Relaxed point defects in Ca3Al2P4 (C2/c)

Each is one defect in a periodic cell, named by the atoms that it adds and removes. Nearby atoms may have rearranged, and its site needn't be the most stable one. Unless it was free, the lattice is the bulk crystal's, which may come from another functional.

One Al vacancy (Al11Ca18P24, charge -3), relaxed in r2SCAN:
53
Lattice="0 9.8209 0 -6.3937 4.9104 6.4263 12.5534 0 6.5269" pbc="T T T"
Ca 0.147 0.978 1.74
Al -2.6 8.628 2.643
Al 3.642 3.579 2.745
P 1.924 8.907 2.774
P 1.287 3.425 2.935
Ca 1.489 6.218 2.953
P -1.492 6.63 3.336
P 5.009 1.721 3.38
Ca -1.518 3.682 3.364
Ca 4.599 8.639 3.463
P -2.011 10.68 3.624
P 4.301 5.715 3.695
Ca 0.022 8.878 4.844
Ca 6.258 3.908 4.86
Al 9.979 1.224 5.941
Ca 1.459 3.514 5.941
Al 3.65 6.113 5.911
Al -2.631 11.024 5.859
P -4.383 5.759 6.013
P 8.227 5.749 6.125
P 1.861 10.61 6.11
P -4.957 11.501 6.142
Ca 4.608 11.061 6.338
P 7.68 1.686 6.425
P 1.359 6.588 6.355
Ca -4.881 8.575 6.407
Ca 7.738 8.559 6.351
P 11.102 3.223 6.642
P -1.511 13.028 6.582
Ca 11.053 6.2 6.669
P 4.784 8.106 6.671
Ca -1.584 6.188 6.815
P 4.229 4.041 6.912
P -2.073 8.985 6.89
P 10.58 9.007 6.942
Al -3.846 13.478 7.035
Al 8.809 3.69 7.1
Al 2.454 8.64 7.111
Ca 6.203 5.857 8.099
Ca -0.072 10.792 8.116
Al 3.601 3.671 9.146
P 8.174 4.081 9.327
Ca 1.397 6.172 9.425
P 1.928 8.959 9.386
P 7.636 8.136 9.547
Ca 7.703 11.101 9.588
P 1.314 13.037 9.655
Ca 4.711 8.561 9.879
P 4.766 11.531 9.937
P 4.224 5.749 10.129
Al 8.779 6.149 10.315
Al 2.462 11.043 10.318
Ca 6.186 13.804 11.36

One interstitial P atom (Al12Ca18P25, charge +1), relaxed in r2SCAN:
55
Lattice="0 9.8209 0 -6.3937 4.9104 6.4263 12.5534 0 6.5269" pbc="T T T"
Ca -0.033 0.921 1.615
P -0.294 3.901 1.728
Al 3.73 3.717 2.639
Al -2.595 8.664 2.677
P 1.916 8.947 2.815
Ca 1.395 6.164 2.853
P 1.393 3.179 3.046
P 4.792 1.716 3.43
P -1.498 6.711 3.469
Ca 4.773 8.529 3.451
P 4.234 5.754 3.664
P -2.005 10.726 3.663
Al 2.524 10.937 3.824
Ca -1.823 3.71 3.969
Ca 6.261 3.989 4.876
Ca -0.053 8.863 4.857
Al 9.97 1.104 5.9
Al 3.618 6.131 5.897
Ca -4.768 8.631 5.944
Al -2.611 11.07 5.927
P -4.374 5.785 5.988
P 8.307 5.744 6.082
P 1.898 10.696 6.059
P -4.901 11.61 6.185
P 7.713 1.705 6.316
Ca 7.756 8.528 6.333
P 11.232 3.151 6.404
P 1.342 6.626 6.375
Ca 1.426 3.681 6.491
P 4.79 8.132 6.603
Ca 4.723 11.115 6.621
Ca -1.579 6.241 6.707
Ca 11.122 6.194 6.783
P -1.491 13.047 6.794
P 4.245 4.082 6.884
P -2.048 9.011 6.865
P 10.589 8.961 6.949
Al 8.847 3.686 7.047
Al 2.484 8.623 7.048
Al -3.817 13.562 7.018
Ca 6.221 5.864 8.054
Ca -0.08 10.769 8.12
Al 3.654 3.711 9.133
P 8.201 4.112 9.255
P 1.887 8.995 9.292
Ca 1.414 6.204 9.537
P 7.637 8.173 9.475
Ca 7.734 11.148 9.49
P 1.346 13.048 9.569
Ca 4.731 8.598 9.701
P 4.801 11.541 9.841
P 4.249 5.78 10.107
Al 8.759 6.192 10.247
Al 2.513 11.047 10.273
Ca 6.206 13.795 11.31

One interstitial P atom (Al12Ca18P25, charge +3), relaxed in r2SCAN:
55
Lattice="0 9.8209 0 -6.3937 4.9104 6.4263 12.5534 0 6.5269" pbc="T T T"
Ca 0.032 0.924 1.562
Al -2.589 8.593 2.606
Al 3.641 3.548 2.835
P 1.939 8.879 2.874
Ca -1.54 3.697 3.016
P 1.374 3.182 3.164
P 4.845 1.632 3.356
Ca 1.317 6.151 3.352
P -1.97 10.709 3.501
P -1.479 6.653 3.555
Ca 4.834 8.58 3.682
P 4.445 5.628 3.772
Al 2.528 10.959 3.817
Ca 6.405 3.832 4.899
Ca -0.089 8.969 4.879
Al -2.828 11.124 5.533
Al 10.014 1.18 5.889
P -4.347 5.758 6.035
P 8.252 5.753 6.044
Al 3.619 6.186 6.014
P -5.056 11.561 5.986
P 1.97 10.635 6.053
Ca -4.955 8.575 6.176
P 7.714 1.674 6.328
Ca 1.468 3.59 6.348
Ca 7.816 8.54 6.35
P 1.319 6.601 6.357
Ca 11.049 6.195 6.484
P 11.145 3.201 6.603
P 4.827 8.123 6.644
Ca -1.611 6.189 6.718
Ca 4.756 11.099 6.733
P 4.262 4.088 6.789
P 10.625 8.957 6.905
P -1.686 12.759 6.942
Al 8.842 3.701 7.027
Al -4.017 13.472 7.023
Al 2.527 8.599 7.074
P -2.151 9.29 7.055
Ca 6.262 5.865 8.059
Ca 0.192 10.72 8.147
P -2.707 11.142 8.201
Al 3.644 3.698 9.072
P 8.225 4.089 9.265
P 1.959 8.93 9.311
Ca 7.692 11.116 9.406
Ca 1.442 6.145 9.508
P 1.332 13.02 9.494
P 7.673 8.132 9.56
P 4.774 11.53 9.787
Ca 4.757 8.529 9.875
P 4.228 5.747 10.061
Al 8.779 6.128 10.306
Al 2.51 11.031 10.257
Ca 6.181 13.816 11.231

One interstitial P atom (Al12Ca18P25, charge -1), loosely relaxed in r2SCAN:
55
Lattice="0 9.8209 0 -6.3937 4.9104 6.4263 12.5534 0 6.5269" pbc="T T T"
Ca 0.013 0.938 1.68
Al 3.714 3.685 2.708
Al -2.587 8.571 2.749
P 1.978 8.99 2.916
P 1.422 3.203 3.175
Ca 1.503 6.145 3.303
P 4.862 1.691 3.442
Ca -1.543 3.572 3.518
Ca 4.804 8.551 3.463
P -1.441 6.579 3.555
P 4.34 5.751 3.665
P -2.04 10.632 3.743
Al -3.77 6.068 3.812
Al 2.56 11.04 3.891
Ca 6.29 3.958 4.872
Ca -0.01 8.87 4.927
Al 3.729 6.15 5.894
Al 10.025 1.154 5.99
Al -2.547 11.001 6.014
P -4.389 5.727 6.054
P 8.306 5.71 6.051
Ca -4.872 8.586 6.127
P 1.936 10.656 6.12
P 7.697 1.669 6.26
Ca 7.804 8.49 6.279
Ca 1.491 3.639 6.38
P 1.424 6.612 6.365
P 4.864 8.131 6.573
Ca 4.751 11.085 6.566
Ca -1.541 6.168 6.654
P -1.447 13.043 6.67
P 11.123 3.092 6.834
P -4.726 11.422 6.831
P 4.299 4.112 6.874
P -1.983 8.92 6.926
P 10.588 8.937 7.024
Al 8.828 3.648 7.066
Al 2.588 8.604 7.109
Al -3.749 13.57 7.126
Ca 10.962 6.104 7.152
Ca 6.248 5.886 8.115
Ca -0.029 10.753 8.131
Al 3.666 3.736 9.095
Ca 7.763 11.04 9.222
P 8.214 4.035 9.309
P 1.933 8.94 9.329
P 7.685 8.012 9.526
P 4.691 11.486 9.45
Ca 1.444 6.186 9.558
P 1.357 13.054 9.567
P 4.271 5.77 10.171
Al 2.526 11.034 10.215
Ca 4.824 8.668 10.275
Ca 6.168 13.671 11.351
P 6.454 11.004 11.633

One interstitial P atom (Al12Ca18P25, charge -3), loosely relaxed in r2SCAN:
55
Lattice="0 9.8209 0 -6.3937 4.9104 6.4263 12.5534 0 6.5269" pbc="T T T"
Ca -0.035 0.934 1.615
P -0.046 8.035 1.701
Al -2.399 8.529 2.496
Al 3.759 3.723 2.646
P 1.461 3.213 3.091
Ca 1.462 6.169 3.096
P 2.29 8.987 3.064
P 4.948 1.778 3.418
Ca -1.603 3.621 3.447
Ca 4.916 8.566 3.421
P -1.591 6.462 3.569
P -1.989 10.677 3.557
P 4.332 5.772 3.666
Al 2.662 1.254 3.855
Ca -0.054 8.825 4.633
Ca 6.266 3.985 4.877
Al -2.58 10.986 5.786
Al 9.858 1.267 5.868
Al 3.655 6.14 5.888
P -4.45 5.689 6.095
P 8.211 5.774 6.079
P 1.909 10.693 6.064
P -4.86 11.326 6.076
Ca -4.824 8.504 6.235
P 7.578 1.784 6.342
Ca 1.399 3.641 6.305
P 1.359 6.609 6.334
Ca 7.629 8.578 6.371
P 11.067 3.213 6.649
Ca -1.658 6.117 6.566
P 4.773 8.14 6.646
Ca 4.719 11.118 6.644
P -1.565 12.995 6.608
Ca 11.075 6.177 6.707
P 10.254 9.01 6.688
P -1.982 8.943 6.836
P 4.232 4.089 6.886
Al 2.47 8.632 7.027
Al 8.773 3.726 7.108
Al -4.07 13.418 7.161
Ca -0.096 10.774 8.035
Ca 6.227 5.87 8.124
Al 3.667 3.726 9.144
P 8.097 4.041 9.337
P 1.892 9 9.283
Ca 1.41 6.21 9.485
P 1.364 13.059 9.51
P 7.684 8.096 9.565
Ca 7.765 11.036 9.61
P 4.769 11.525 9.844
Ca 4.729 8.568 9.899
P 4.231 5.801 10.098
Al 2.476 11.055 10.276
Al 8.698 6.067 10.398
Ca 6.17 13.721 11.525

One interstitial P atom (Al12Ca18P25, charge +2, atomic moments summing to 0.4 μB), loosely relaxed in r2SCAN:
55
Lattice="0 9.8209 0 -6.3937 4.9104 6.4263 12.5534 0 6.5269" pbc="T T T"
Ca 0.017 0.917 1.565
P 3.575 6.028 1.878
Al 3.659 3.518 2.837
P 1.968 8.855 2.824
P 1.393 3.153 3.139
Ca -1.564 3.659 3.24
P 4.858 1.598 3.38
Ca 1.265 6.127 3.393
P -1.508 6.656 3.519
Ca 4.808 8.517 3.519
P -1.984 10.661 3.515
P 4.441 5.564 3.835
Al 2.537 10.925 3.807
Ca -0.073 8.965 4.844
Ca 6.412 3.824 4.921
Al -2.701 11.195 5.598
Al 10.014 1.193 5.905
P -4.385 5.798 6.034
Al 3.611 6.172 6.037
P 1.955 10.643 6.042
P -4.973 11.576 6.018
P 8.262 5.749 6.063
Ca -4.935 8.604 6.242
Ca 1.445 3.612 6.307
Ca 7.789 8.541 6.333
P 7.719 1.68 6.357
P 1.318 6.623 6.361
Ca 11.074 6.19 6.532
P -1.518 13.053 6.525
P 11.149 3.206 6.642
Ca -1.612 6.163 6.64
P 4.812 8.123 6.609
Ca 4.756 11.085 6.695
P 4.261 4.079 6.833
P 10.6 8.951 6.891
P -2.128 9.24 7.035
Al -3.859 13.507 6.974
Al 8.856 3.704 7.067
Al 2.516 8.617 7.064
Ca 6.256 5.872 8.07
Ca 0.103 10.808 8.093
Al 3.645 3.693 9.098
Al 9.938 8.588 9.116
P 8.208 4.094 9.285
P 1.906 8.955 9.29
Ca 1.431 6.149 9.5
P 7.643 8.139 9.544
Ca 7.7 11.113 9.463
P 1.33 13.026 9.517
P 4.77 11.52 9.812
Ca 4.729 8.542 9.885
P 4.224 5.756 10.077
Al 8.747 6.146 10.316
Al 2.49 11.029 10.264
Ca 6.192 13.816 11.267

One interstitial Ca atom (Al12Ca19P24, charge +1, atomic moments summing to 0.3 μB), relaxed in r2SCAN:
55
Lattice="0 9.8209 0 -6.3937 4.9104 6.4263 12.5534 0 6.5269" pbc="T T T"
Ca -0.036 1.116 1.634
Ca -0.025 7.673 1.596
Al 3.704 3.719 2.688
Al -2.641 8.647 2.698
P 1.985 8.948 2.831
P 1.402 3.221 3.122
P 4.822 1.692 3.404
Ca 4.791 8.552 3.444
Ca -1.563 3.674 3.458
Ca 1.59 6.019 3.63
P -1.473 6.63 3.622
P -2.01 10.703 3.613
P 4.352 5.749 3.735
Al 2.532 11.048 3.855
Ca 6.264 3.903 4.881
Ca -0.068 8.95 4.882
Al -2.629 11.076 5.82
Al 9.986 1.21 5.911
P 8.186 5.742 6.016
P -4.431 5.766 6.047
Al 3.731 6.103 5.989
P -4.962 11.529 6.039
Ca 10.947 6.014 6.103
P 1.936 10.651 6.082
Ca -4.896 8.589 6.232
Ca 7.733 8.536 6.335
P 7.699 1.683 6.365
Ca 1.45 3.593 6.44
P 1.402 6.568 6.419
P 11.115 3.209 6.617
Ca 4.748 11.081 6.637
P -1.495 13.045 6.604
Ca -1.598 6.227 6.677
P 4.819 8.122 6.663
P 4.281 4.042 6.914
P 10.528 8.921 6.906
P -2.114 9.028 6.869
Al -3.751 13.547 6.969
Al 8.823 3.709 7.061
Al 2.509 8.599 7.058
Ca 6.258 5.845 8.093
Ca -0.131 10.752 8.072
Al 3.613 3.688 9.124
P 8.22 4.105 9.292
P 1.833 8.947 9.262
Ca 1.385 6.164 9.545
Ca 7.725 11.12 9.525
P 1.305 13.035 9.504
P 7.641 8.126 9.567
Ca 4.689 8.514 9.762
P 4.723 11.48 9.754
P 4.209 5.735 10.112
Al 2.393 11.016 10.183
Al 8.738 6.143 10.345
Ca 6.191 13.844 11.251

One interstitial Al atom (Al13Ca18P24, charge +3), relaxed in r2SCAN:
55
Lattice="0 9.8209 0 -6.3937 4.9104 6.4263 12.5534 0 6.5269" pbc="T T T"
Ca -0.018 1.244 1.608
Al -0.03 7.889 1.624
Al 3.686 3.68 2.694
Al -2.671 8.715 2.731
P 1.774 8.966 2.713
P 1.376 3.231 3.144
P -1.349 6.713 3.283
P 4.762 1.619 3.389
Ca -1.548 3.705 3.55
Ca 1.597 6.037 3.452
Ca 4.778 8.495 3.468
P 4.347 5.709 3.715
P -2.079 10.748 3.693
Al 2.46 11.068 3.862
Ca 6.26 3.869 4.879
Ca -0.086 8.916 4.927
Al 10.056 1.24 5.884
P 8.186 5.706 6.041
P -4.324 5.834 5.96
Al 3.711 6.071 5.958
Al -2.636 11.095 5.957
Ca -4.885 8.609 6.13
P 1.91 10.612 6.067
Ca 10.927 6.033 6.289
P 1.379 6.567 6.339
Ca 7.747 8.493 6.293
P 7.755 1.624 6.361
Ca 1.46 3.592 6.414
P -5.086 11.63 6.398
P 11.143 3.222 6.588
P 4.819 8.086 6.639
Ca 4.724 11.036 6.634
P -1.513 13.06 6.665
Ca -1.536 6.232 6.777
P 4.271 4.007 6.911
P -2.139 9.012 6.871
Al -3.762 13.624 6.933
P 10.72 8.958 7.036
Al 8.838 3.676 7.062
Al 2.51 8.559 7.051
Ca 6.227 5.818 8.071
Ca -0.098 10.731 8.101
Al 3.621 13.467 9.131
P 8.256 4.097 9.309
P 1.842 8.916 9.264
Ca 7.661 11.143 9.381
Ca 1.405 6.124 9.532
P 7.636 8.156 9.515
P 1.311 13 9.535
Ca 4.669 8.501 9.778
P 4.749 11.469 9.839
P 4.231 5.702 10.109
Al 8.765 6.185 10.219
Al 2.417 10.978 10.218
Ca 6.209 13.823 11.263

One interstitial Al atom (Al13Ca18P24, charge +2, atomic moments summing to 0.3 μB), loosely relaxed in r2SCAN:
55
Lattice="0 9.8209 0 -6.3937 4.9104 6.4263 12.5534 0 6.5269" pbc="T T T"
Ca -0.015 1.247 1.624
Al 0.011 7.908 1.612
Al 3.687 3.694 2.678
Al -2.662 8.665 2.713
P 1.826 8.98 2.74
P 1.385 3.233 3.156
P -1.401 6.667 3.282
P 4.79 1.649 3.382
Ca 1.542 6.055 3.393
Ca 4.767 8.515 3.446
Ca -1.566 3.718 3.532
P -2.048 10.715 3.648
P 4.338 5.725 3.7
Al 2.488 11.069 3.848
Ca 6.257 3.886 4.879
Ca -0.078 8.904 4.892
Al 10.046 1.23 5.9
Al 3.7 6.078 5.941
Al -2.637 11.091 5.895
P -4.403 5.806 6.008
P 8.192 5.713 6.053
Ca -4.879 8.608 6.132
P 1.92 10.616 6.059
P 1.372 6.571 6.332
Ca 7.763 8.503 6.326
P 7.743 1.636 6.378
Ca 1.455 3.598 6.392
Ca 10.961 6.039 6.375
P -5.037 11.599 6.369
P 11.135 3.218 6.59
P 4.817 8.088 6.64
Ca 4.732 11.043 6.64
P -1.51 13.059 6.632
Ca -1.58 6.227 6.699
P 4.267 4.017 6.908
P -2.123 9.017 6.856
Al -3.767 13.607 6.945
P 10.729 8.97 7.025
Al 8.835 3.681 7.081
Al 2.507 8.563 7.05
Ca 6.231 5.824 8.092
Ca -0.1 10.74 8.086
Al 3.621 13.47 9.132
P 8.228 4.087 9.318
P 1.843 8.925 9.267
Ca 7.678 11.131 9.432
Ca 1.392 6.132 9.521
P 7.633 8.134 9.543
P 1.311 13.001 9.534
Ca 4.674 8.506 9.8
P 4.748 11.474 9.857
P 4.214 5.706 10.114
Al 2.422 10.983 10.233
Al 8.769 6.151 10.299
Ca 6.211 13.82 11.278

P in place of one Ca atom (Al12Ca17P25, charge +1), relaxed in r2SCAN:
54
Lattice="0 9.8209 0 -6.3937 4.9104 6.4263 12.5534 0 6.5269" pbc="T T T"
Ca -0.046 0.973 1.603
Al 3.68 3.688 2.623
Al -2.606 8.615 2.682
P 1.377 3.213 2.882
P 1.902 9.002 2.886
Ca 1.443 6.147 3.15
Ca 4.706 8.54 3.308
P 4.845 1.69 3.407
P -1.488 6.606 3.392
Ca -1.51 3.634 3.522
Al 2.511 1.305 3.723
P 4.285 5.722 3.683
P -2.033 10.678 3.656
Ca 6.226 3.92 4.838
Ca -0.096 8.89 4.851
Al 9.944 1.211 5.949
Al 3.579 6.132 5.873
Al -2.693 11.041 5.9
P -4.393 5.729 6.033
P 8.141 5.818 6.036
P 1.954 10.847 6.042
P 7.65 1.707 6.344
P 1.363 6.756 6.325
Ca -4.899 8.531 6.3
P -5.002 11.514 6.301
P 11.063 3.219 6.622
Ca -1.542 6.121 6.57
P 4.811 8.086 6.617
Ca 4.818 11.013 6.574
Ca 11.021 6.176 6.725
Ca 7.738 8.594 6.672
P -1.571 12.997 6.683
P -2.083 8.954 6.827
P 1.906 3.15 6.861
P 4.066 3.953 6.899
P 10.538 8.979 6.948
Al 8.78 3.728 7.051
Al 2.54 8.666 7.077
Al -3.853 13.495 7.062
Ca -0.195 10.709 8.025
Ca 6.202 5.867 8.134
P 1.398 12.939 9.105
Al 3.75 13.465 9.22
P 8.16 4.084 9.29
P 1.867 8.982 9.28
Ca 1.387 6.185 9.355
P 7.622 8.125 9.603
Ca 7.721 11.111 9.649
P 4.785 11.482 9.924
Ca 4.692 8.533 9.966
P 4.183 5.724 10.134
Al 2.474 11 10.234
Al 8.765 6.113 10.328
Ca 6.206 13.779 11.394

P in place of one Ca atom (Al12Ca17P25, charge -1), relaxed in r2SCAN:
54
Lattice="0 9.8209 0 -6.3937 4.9104 6.4263 12.5534 0 6.5269" pbc="T T T"
Ca -0.055 0.961 1.553
Al 3.727 3.719 2.605
P 1.407 3.186 2.717
Al -2.619 8.597 2.652
P 1.909 8.953 2.783
Ca 1.462 6.107 3.181
P 4.862 1.706 3.352
P -1.485 6.594 3.377
Ca -1.477 3.612 3.528
Ca 4.712 8.557 3.492
Al 2.534 1.267 3.57
P -2.044 10.664 3.625
P 4.297 5.731 3.685
Ca -0.053 8.919 4.827
Ca 6.225 3.93 4.856
P 2.017 10.791 5.829
Al 9.929 1.197 5.931
Al 3.569 6.088 5.894
Al -2.653 11.048 5.891
P -4.408 5.722 6
P 8.177 5.688 6.18
Ca -4.829 8.525 6.249
P 1.35 6.75 6.301
P -4.997 11.473 6.257
P 7.634 1.686 6.376
P 2.005 3.068 6.468
Ca 7.711 8.526 6.461
P 11.074 3.19 6.633
Ca -1.544 6.155 6.587
P -1.578 13.052 6.603
Ca 11.031 6.14 6.738
P 4.767 8.082 6.675
Ca 4.768 11.037 6.675
P -1.96 9.027 6.852
P 10.531 8.959 6.934
P 4.041 3.954 6.967
Al -3.855 13.469 6.989
Al 8.794 3.643 7.135
Al 2.483 8.683 7.06
Ca 0.095 11.133 8.002
Ca 6.172 5.82 8.15
P 1.823 9.074 9.267
Al 3.512 13.485 9.261
P 8.181 4.023 9.361
Ca 1.381 6.168 9.365
P 7.622 8.097 9.584
Ca 7.686 11.074 9.626
Ca 4.638 8.549 9.94
P 4.717 11.503 9.924
P 1.28 13.104 9.956
P 4.192 5.753 10.137
Al 8.767 6.091 10.31
Al 2.41 11.056 10.408
Ca 6.157 13.75 11.357

P in place of one Ca atom (Al12Ca17P25, charge -3), relaxed in r2SCAN:
54
Lattice="0 9.8209 0 -6.3937 4.9104 6.4263 12.5534 0 6.5269" pbc="T T T"
Ca -0.064 0.956 1.549
Al 3.705 3.676 2.602
Al -2.612 8.602 2.628
P 1.398 3.15 2.785
P 1.849 8.919 2.82
P 4.827 1.638 3.342
P -1.477 6.601 3.375
Ca 4.682 8.482 3.405
P -2.097 10.705 3.581
Ca -1.413 3.621 3.663
P 4.389 5.656 3.67
Ca 1.489 6.039 3.664
Al 2.484 11.041 3.746
Al -3.75 6.097 3.804
Ca 6.365 3.833 4.832
Ca -0.13 9.065 4.821
Al 9.947 1.146 5.86
Al -2.752 11.063 5.861
P -4.463 5.715 5.994
Al 3.862 5.71 5.967
P 1.949 10.822 6.011
P 8.262 5.675 6.163
P -5.062 11.491 6.163
Ca -4.895 8.541 6.291
Ca 7.73 8.493 6.292
P 7.7 1.612 6.414
P 1.672 5.068 6.364
P 0.956 7.125 6.374
Ca 4.737 11.008 6.498
P 11.093 3.143 6.557
Ca -1.625 6.164 6.601
P 4.728 7.967 6.606
Ca 11.06 6.11 6.729
P -1.662 13.015 6.669
P -2.106 9.035 6.811
P 10.559 8.923 6.91
Al 2.498 8.755 6.985
Al -3.943 13.453 7.016
Al 8.825 3.608 7.139
P 4.799 3.874 7.082
Ca 0.004 10.964 7.997
Ca 6.333 5.866 8.184
Ca 1.381 6.084 9.076
Al 3.601 13.422 9.062
P 1.886 9.004 9.257
P 8.296 4.016 9.39
Ca 7.643 11.08 9.544
P 7.652 8.105 9.601
P 1.335 12.988 9.75
Ca 4.643 8.502 9.871
P 4.743 11.437 9.913
P 4.175 5.697 10.058
Al 2.461 10.995 10.366
Ca 6.131 13.726 11.284

P in place of one Ca atom (Al12Ca17P25, charge -5), loosely relaxed in r2SCAN:
54
Lattice="0 9.8209 0 -6.3937 4.9104 6.4263 12.5534 0 6.5269" pbc="T T T"
Ca -0.018 0.966 1.558
P 1.48 3.074 2.546
Al 3.761 3.646 2.553
Al -2.566 8.643 2.665
P 1.824 8.947 2.842
P -1.469 6.64 3.335
P 4.888 1.636 3.376
Ca 1.384 6.002 3.366
Ca 4.608 8.431 3.626
Al 2.512 1.258 3.72
P -2.015 10.697 3.661
Ca -1.226 3.591 3.78
P 4.199 5.594 3.768
Al -3.727 6.086 3.785
Ca 6.277 3.984 4.88
Ca 0.054 8.962 4.935
P 0.738 4.117 5.568
Al 2.807 5.082 5.791
Al 9.978 1.249 5.897
Al -2.695 11.009 5.948
P -4.371 5.668 5.985
P 2.026 10.817 5.994
P 8.257 5.757 6.192
Ca -4.797 8.473 6.2
P -5.049 11.432 6.175
P 7.716 1.74 6.411
P 1.489 6.96 6.397
Ca 7.757 8.615 6.372
Ca -1.276 5.978 6.505
Ca 4.761 11.156 6.483
P 11.138 3.223 6.554
Ca 11.071 6.169 6.722
P 5.014 8.398 6.833
P -1.975 8.948 6.796
P 10.573 9.009 6.93
P -1.762 12.919 6.911
Al 2.703 8.806 7.013
Al 8.873 3.691 7.127
P 4.423 4.03 7.054
Al -3.977 13.414 7.073
Ca 0.06 11.055 7.966
Ca 6.183 5.966 8.076
Ca 1.415 6.173 9.177
Al 3.598 13.462 9.179
P 8.252 4.045 9.343
P 1.876 9.09 9.278
P 7.695 8.12 9.62
Ca 7.716 11.104 9.589
Ca 4.692 8.614 9.789
P 1.319 13.067 9.799
P 4.764 11.537 10.037
P 4.199 5.764 10.111
Al 2.459 11.064 10.401
Ca 6.182 13.788 11.309

P in place of one Ca atom (Al12Ca17P25, charge -2, atomic moments summing to 0.5 μB), loosely relaxed in r2SCAN:
54
Lattice="0 9.8209 0 -6.3937 4.9104 6.4263 12.5534 0 6.5269" pbc="T T T"
Ca -0.073 0.962 1.568
Al 3.71 3.667 2.602
Al -2.607 8.599 2.641
P 1.4 3.166 2.817
P 1.854 8.929 2.837
P 4.817 1.642 3.361
P -1.466 6.604 3.407
Ca 4.693 8.495 3.394
Ca 1.505 6.069 3.45
P 4.394 5.668 3.62
P -2.082 10.694 3.605
Ca -1.432 3.619 3.651
Al -3.754 6.096 3.811
Al 2.48 11.047 3.767
Ca 6.345 3.86 4.827
Ca -0.13 9.019 4.842
Al 9.958 1.151 5.871
Al 3.916 5.79 5.899
Al -2.748 11.061 5.873
P -4.484 5.709 5.999
P 1.944 10.794 6.017
P 8.247 5.673 6.129
P 1.726 5.061 6.231
P -5.06 11.482 6.212
Ca -4.901 8.537 6.286
Ca 7.742 8.49 6.295
P 7.689 1.622 6.378
P 0.955 7.023 6.51
Ca 4.734 11.026 6.515
P 11.095 3.147 6.564
P 4.742 7.985 6.58
Ca 11.045 6.108 6.726
Ca -1.698 6.162 6.657
P -1.661 13.029 6.663
P -2.098 9.025 6.816
P 10.555 8.926 6.919
Al 2.513 8.74 6.975
Al -3.946 13.453 7.026
Al 8.824 3.614 7.12
P 4.725 3.913 7.056
Ca 0.001 10.975 7.98
Ca 6.336 5.858 8.182
Al 3.62 13.42 9.085
P 1.872 8.979 9.237
Ca 1.374 6.082 9.305
P 8.291 4.018 9.375
Ca 7.663 11.076 9.536
P 7.653 8.102 9.594
P 1.34 12.997 9.722
Ca 4.648 8.494 9.877
P 4.749 11.43 9.893
P 4.187 5.692 10.07
Al 2.46 10.987 10.332
Ca 6.137 13.714 11.295

P in place of one Al atom (Al11Ca18P25, charge +1, atomic moments summing to 0.5 μB), loosely relaxed in r2SCAN:
54
Lattice="0 9.8209 0 -6.3937 4.9104 6.4263 12.5534 0 6.5269" pbc="T T T"
Ca -0.01 1.005 1.659
Al 3.645 3.722 2.681
Al -2.627 8.615 2.651
P 1.985 8.947 2.907
P 1.356 3.26 3.145
Ca 1.445 6.169 3.073
P 4.674 1.635 3.432
Ca -1.547 3.652 3.414
P -1.494 6.619 3.391
Ca 4.823 8.502 3.49
P 4.298 5.747 3.662
P -2.041 10.665 3.657
P 2.525 10.891 3.797
Ca 6.258 3.958 4.873
Ca -0.132 8.82 4.863
Al 10.003 1.22 5.933
Al 3.676 6.11 5.9
P 1.974 10.636 5.919
Al -2.674 11.053 5.889
P 8.228 5.747 6.064
P -4.414 5.77 6.056
Ca -4.895 8.571 6.244
P 7.684 1.705 6.304
Ca 1.446 3.663 6.284
P 1.36 6.594 6.322
Ca 7.788 8.546 6.326
P -4.964 11.556 6.368
Ca -1.604 6.177 6.595
P 4.823 8.115 6.617
P -1.511 13.044 6.609
P 11.118 3.221 6.667
Ca 11.03 6.189 6.715
Ca 4.768 11.088 6.716
P 4.262 4.056 6.886
P -2.082 8.983 6.885
Al 2.527 8.558 6.995
P 10.582 8.997 6.952
Al -3.798 13.544 7.025
Al 8.815 3.702 7.078
Ca -0.126 10.805 8.04
Ca 6.229 5.875 8.103
Al 3.654 3.692 9.129
P 1.838 9.015 9.198
P 8.179 4.077 9.319
Ca 1.439 6.174 9.51
Ca 7.721 11.102 9.509
P 1.339 13.036 9.495
P 7.623 8.134 9.582
Ca 4.677 8.549 9.911
P 4.772 11.508 9.872
P 4.228 5.75 10.123
Al 8.756 6.133 10.326
Al 2.459 11.041 10.257
Ca 6.192 13.768 11.358

Ca in place of one P atom (Al12Ca19P23, charge +1), relaxed in r2SCAN:
54
Lattice="0 9.8209 0 -6.3937 4.9104 6.4263 12.5534 0 6.5269" pbc="T T T"
Ca 0.026 0.886 1.598
Al 3.729 3.663 2.715
Ca 1.513 6.12 3.003
P 1.41 3.175 3.132
P -1.518 6.509 3.135
P 1.977 9.041 3.078
Ca -1.568 3.667 3.186
P 5.064 1.74 3.373
Ca 4.833 8.527 3.575
P 4.268 5.734 3.727
P -2.012 10.579 3.664
Al -3.769 6.072 3.804
Al 2.908 11.103 4.12
Ca -0.287 8.302 4.83
Ca 6.322 3.973 4.891
Ca 0.312 11.209 5.035
Al 9.999 1.243 5.931
Al -2.721 10.98 5.915
Al 3.629 6.2 5.955
P -4.309 5.698 6.082
P 8.246 5.784 6.081
P 7.693 1.719 6.345
Ca -4.912 8.498 6.264
Ca 7.731 8.583 6.253
P 1.313 6.546 6.386
P -4.952 11.531 6.393
Ca 1.586 3.786 6.516
Ca 11.05 6.181 6.594
P 4.643 8.268 6.578
P -1.439 12.922 6.617
P 11.124 3.212 6.695
Ca 4.76 11.156 6.728
Al 2.158 8.867 6.814
P 4.316 4.131 6.93
Ca -1.585 6.073 6.944
P -2.104 8.926 6.881
P 10.548 8.993 6.889
Al 8.815 3.717 7.076
Al -3.807 13.486 7.183
Ca 6.259 5.909 8.106
Ca -0.151 10.683 8.227
Al 9.906 8.545 9.077
Al 3.711 3.731 9.179
P 1.908 9.054 9.227
P 8.154 4.038 9.312
Ca 1.525 6.266 9.479
Ca 7.72 11.07 9.497
P 1.379 13.057 9.498
P 7.639 8.099 9.616
Ca 4.675 8.582 9.772
P 4.814 11.534 9.894
P 4.304 5.784 10.152
Al 2.49 11.059 10.27
Ca 6.237 13.774 11.366
